Relaxed point defects in Ru4TeSe7 (R3)

Each is one defect in a periodic cell, named by the atoms that it adds and removes. Nearby atoms may have rearranged, and its site needn't be the most stable one. Unless it was free, the lattice is the bulk crystal's, which may come from another functional.

Se in place of one Ru atom (Ru15Se29Te4, charge +5, atomic moments summing to 2.8 μB), loosely relaxed in r2SCAN+rVV10:
48
Lattice="0 0 -10.311 -8.5537 4.9385 -3.437 8.5537 4.9385 -3.437" pbc="T T T"
Se 4.257 7.408 -14.195
Ru -4.264 4.98 -13.769
Ru 2.168 8.618 -13.783
Te 0.005 9.869 -13.313
Se -2.134 5.036 -12.476
Se 1.125 6.768 -12.452
Se 6.193 5.001 -12.36
Se -1.139 2.052 -11.725
Se -5.369 5.571 -11.63
Se 3.136 5.602 -11.632
Se -2.159 7.364 -11.628
Se 4.273 2.478 -10.759
Ru -2.184 3.683 -10.333
Ru 2.177 3.687 -10.341
Ru 6.375 3.692 -10.344
Ru -4.271 7.405 -10.317
Ru -0.004 7.455 -10.312
Te 0 4.934 -9.878
Se -3.282 5.487 -9.028
Se 5.309 5.515 -9.026
Se 2.128 7.446 -9.034
Se 1.237 2.018 -8.921
Se -1.198 7.857 -8.292
Se -2.137 2.439 -8.186
Se -5.309 4.338 -8.19
Se 3.288 4.363 -8.187
Se -0.001 4.932 -7.324
Se 8.545 4.938 -7.316
Ru -4.275 2.468 -6.881
Ru 0.023 2.502 -6.918
Ru -6.455 6.141 -6.887
Ru -2.095 6.139 -6.885
Ru 2.109 6.147 -6.903
Ru 6.464 6.142 -6.876
Se 0.006 9.871 -6.89
Te -4.272 7.392 -6.438
Se 2.153 2.52 -5.591
Se -3.108 4.276 -5.587
Se 5.4 4.301 -5.587
Se 1.136 7.79 -5.488
Se -6.208 4.888 -4.856
Se -1.096 3.103 -4.767
Se 2.123 4.845 -4.742
Se -1.033 6.807 -4.745
Ru 4.276 4.973 -3.464
Ru 0.002 4.933 -3.443
Te -4.261 2.461 -3.004
Se 1.032 3.042 -2.16
